Relaxed structures from a DFT study of the gas-phase ligand exchange Nb(N(CH3)2)5 + AlH3 → NbH(N(CH3)2)4 + AlH2(N(CH3)2)

They can include metastable forms and fragments. Learned potentials proposed many of the starting structures.

A free molecule (10 C, 30 H, 5 N and 1 Nb atoms, singlet), relaxed in ωB97X-D3(BJ):
46
pbc="F F F"
Nb 0.008 0.056 -0.065
C -0.958 -2.87 -0.839
H -1.724 -2.658 -0.083
H -0.357 -3.732 -0.48
H -1.464 -3.2 -1.768
N -0.13 -1.707 -1.065
C 0.964 -2.027 -1.969
H 1.596 -1.146 -2.153
H 1.616 -2.827 -1.566
H 0.576 -2.376 -2.945
C 2.93 0.36 0.645
H 3.279 0.502 1.687
H 3.796 0 0.055
H 2.649 1.349 0.256
N 1.823 -0.568 0.547
C 2.149 -1.867 1.087
H 3.048 -2.296 0.601
H 2.365 -1.823 2.175
H 1.314 -2.568 0.94
C -2.925 -0.33 -0.682
H -2.472 -0.137 -1.665
H -3.736 0.411 -0.533
H -3.399 -1.331 -0.727
N -1.938 -0.227 0.372
C -2.496 -0.514 1.673
H -2.858 -1.56 1.749
H -1.741 -0.364 2.459
H -3.361 0.141 1.898
C -0.219 1.073 -2.924
H -1.006 1.781 -3.251
H -0.615 0.053 -3.015
H 0.632 1.174 -3.625
N 0.195 1.344 -1.557
C 0.761 2.675 -1.418
H 1.039 2.872 -0.375
H 1.665 2.791 -2.047
H 0.036 3.451 -1.732
C 0.709 1.146 2.836
H -0.036 1.002 3.645
H 1.299 2.045 3.103
H 1.38 0.278 2.839
N 0.069 1.291 1.548
C -0.916 2.36 1.584
H -1.71 2.168 2.331
H -0.438 3.323 1.848
H -1.404 2.481 0.605

A free molecule (8 C, 25 H, 4 N and 1 Nb atoms, singlet), relaxed in ωB97X-D3(BJ):
38
pbc="F F F"
Nb 0.132 0.12 0.248
C -1.207 -2.217 1.461
H -0.71 -3.123 1.861
H -2.231 -2.188 1.883
H -1.294 -2.351 0.373
N -0.454 -1.015 1.798
C -0.299 -0.915 3.234
H 0.257 -1.783 3.643
H 0.246 -0.001 3.498
H -1.284 -0.893 3.742
C 1.415 1.683 -1.77
H 0.584 1.123 -2.228
H 1.268 2.748 -2.036
H 2.353 1.338 -2.248
N 1.449 1.499 -0.325
C 2.494 2.287 0.284
H 3.487 2.042 -0.142
H 2.522 2.102 1.365
H 2.329 3.371 0.12
C -2.789 0.387 -0.304
H -3.332 0.572 -1.251
H -3.442 0.707 0.53
H -2.65 -0.701 -0.216
N -1.515 1.082 -0.293
C -1.671 2.515 -0.462
H -2.138 2.75 -1.439
H -2.319 2.947 0.325
H -0.695 3.014 -0.412
C 0.026 -1.738 -2.203
H -0.318 -2.792 -2.181
H -0.854 -1.104 -2.397
H 0.713 -1.634 -3.067
N 0.658 -1.356 -0.963
C 1.825 -2.128 -0.603
H 1.581 -3.198 -0.449
H 2.251 -1.75 0.343
H 2.617 -2.063 -1.374
H 0.996 0.663 1.654

The products' complex (1 Al, 10 C, 33 H, 5 N and 1 Nb atoms, singlet), relaxed in ωB97X-D3(BJ):
50
pbc="F F F"
Nb 0.096 0.1 0.189
C -1.009 -1.715 -2.455
H -1.756 -0.91 -2.47
H -1.522 -2.649 -2.748
H -0.259 -1.49 -3.227
N -0.401 -1.839 -1.124
C 0.69 -2.819 -1.182
H 1.059 -3.036 -0.172
H 0.351 -3.77 -1.635
H 1.541 -2.452 -1.783
C 2.976 0.759 0.096
H 3.537 1.172 0.956
H 3.714 0.314 -0.597
H 2.479 1.595 -0.41
N 2.013 -0.245 0.548
C 2.705 -1.264 1.314
H 3.501 -1.737 0.707
H 3.195 -0.827 2.207
H 2.007 -2.039 1.651
C -3.005 0.188 -0.019
H -2.669 0.337 -1.056
H -3.265 1.172 0.404
H -3.925 -0.42 -0.059
N -1.961 -0.483 0.773
C -2.304 -0.463 2.2
H -3.273 -0.966 2.378
H -1.53 -0.992 2.772
H -2.378 0.567 2.583
C 1.245 0.493 -2.7
H 0.72 0.497 -3.674
H 1.626 -0.518 -2.513
H 2.118 1.168 -2.8
N 0.391 0.926 -1.618
C -0.019 2.306 -1.803
H -0.696 2.642 -1.007
H 0.849 2.998 -1.814
H -0.558 2.434 -2.762
C 0.931 1.861 2.578
H 0.408 1.824 3.553
H 1.406 2.858 2.499
H 1.717 1.097 2.589
N 0.002 1.635 1.48
C -1.035 2.649 1.507
H -1.565 2.672 2.478
H -0.606 3.658 1.346
H -1.79 2.485 0.726
Al -1.694 -2.319 0.192
H -3.072 -2.745 -0.533
H -1.203 -3.317 1.342
H 0.218 -1.388 1.094

An intermediate (1 Al, 10 C, 33 H, 5 N and 1 Nb atoms, singlet), relaxed in ωB97X-D3(BJ):
50
pbc="F F F"
Nb 0.166 0.146 -0.089
C 1.847 2.68 0.477
H 2.918 2.749 0.213
H 1.759 2.279 1.491
H 1.447 3.712 0.479
N 1.125 1.856 -0.484
C 1.177 2.519 -1.781
H 0.644 1.942 -2.542
H 2.224 2.66 -2.111
H 0.716 3.523 -1.72
C -2.86 0.245 0.627
H -2.797 -0.802 0.32
H -3.178 0.275 1.687
H -3.66 0.728 0.033
N -1.596 0.929 0.433
C -1.755 2.34 0.769
H -0.82 2.891 0.62
H -2.065 2.46 1.825
H -2.538 2.806 0.142
C 0.398 0.378 2.909
H 0.574 -0.376 3.699
H 0.744 1.352 3.313
H -0.683 0.445 2.738
N 1.115 0.024 1.688
C 2.519 -0.19 1.995
H 2.948 0.694 2.506
H 3.099 -0.368 1.083
H 2.654 -1.058 2.665
C -1.458 -2.723 -0.722
H -2.506 -2.382 -0.654
H -1.096 -2.524 -1.738
H -1.464 -3.818 -0.575
N -0.587 -2.063 0.262
C -0.994 -2.448 1.62
H -0.264 -2.079 2.349
H -1.987 -2.044 1.882
H -1.047 -3.548 1.724
C -1.245 -0.03 -2.716
H -1.542 -0.91 -3.318
H -1.192 0.834 -3.41
H -2.045 0.172 -1.993
N 0.034 -0.257 -2.054
C 1.04 -0.642 -3.026
H 1.12 0.115 -3.832
H 2.023 -0.743 -2.553
H 0.787 -1.607 -3.504
Al 1.235 -2.572 -0.085
H 1.967 -3.111 1.225
H 1.352 -3.434 -1.425
H 1.744 -1.026 -0.444

The reactants' complex (1 Al, 10 C, 33 H, 5 N and 1 Nb atoms, singlet), relaxed in ωB97X-D3(BJ):
50
pbc="F F F"
Nb 0.228 -0.025 0.022
C -0.655 -2.759 0.911
H -0.758 -2.169 1.833
H 0.044 -3.594 1.115
H -1.643 -3.201 0.684
N -0.175 -1.933 -0.18
C 0.085 -2.674 -1.394
H 0.571 -2.032 -2.143
H 0.763 -3.527 -1.206
H -0.848 -3.072 -1.835
C 3.246 0.379 -0.542
H 3.94 0.572 0.3
H 3.855 -0.032 -1.372
H 2.839 1.343 -0.865
N 2.191 -0.543 -0.156
C 2.793 -1.803 0.239
H 3.382 -2.245 -0.589
H 3.489 -1.669 1.091
H 2.032 -2.532 0.544
C -2.593 -0.503 -1.139
H -2.003 -0.373 -2.059
H -3.638 -0.232 -1.379
H -2.574 -1.569 -0.859
N -2.057 0.349 -0.06
C -2.786 0.035 1.18
H -2.576 -0.988 1.534
H -2.505 0.737 1.975
H -3.876 0.124 1.027
C 0.558 0.953 -2.792
H -0.193 1.508 -3.379
H 0.386 -0.121 -2.956
H 1.568 1.196 -3.172
N 0.44 1.284 -1.388
C 0.655 2.694 -1.101
H 0.589 2.891 -0.022
H 1.657 3.01 -1.448
H -0.108 3.312 -1.599
C -0.12 1.824 2.405
H 0.748 2.472 2.631
H -0.696 1.696 3.34
H -0.768 2.343 1.684
N 0.311 0.534 1.894
C 1.138 -0.2 2.836
H 2.088 0.329 3.035
H 0.605 -0.327 3.797
H 1.386 -1.201 2.457
Al -2.643 2.149 -0.633
H -1.939 3.214 0.356
H -4.245 2.073 -0.445
H -2.188 2.303 -2.175
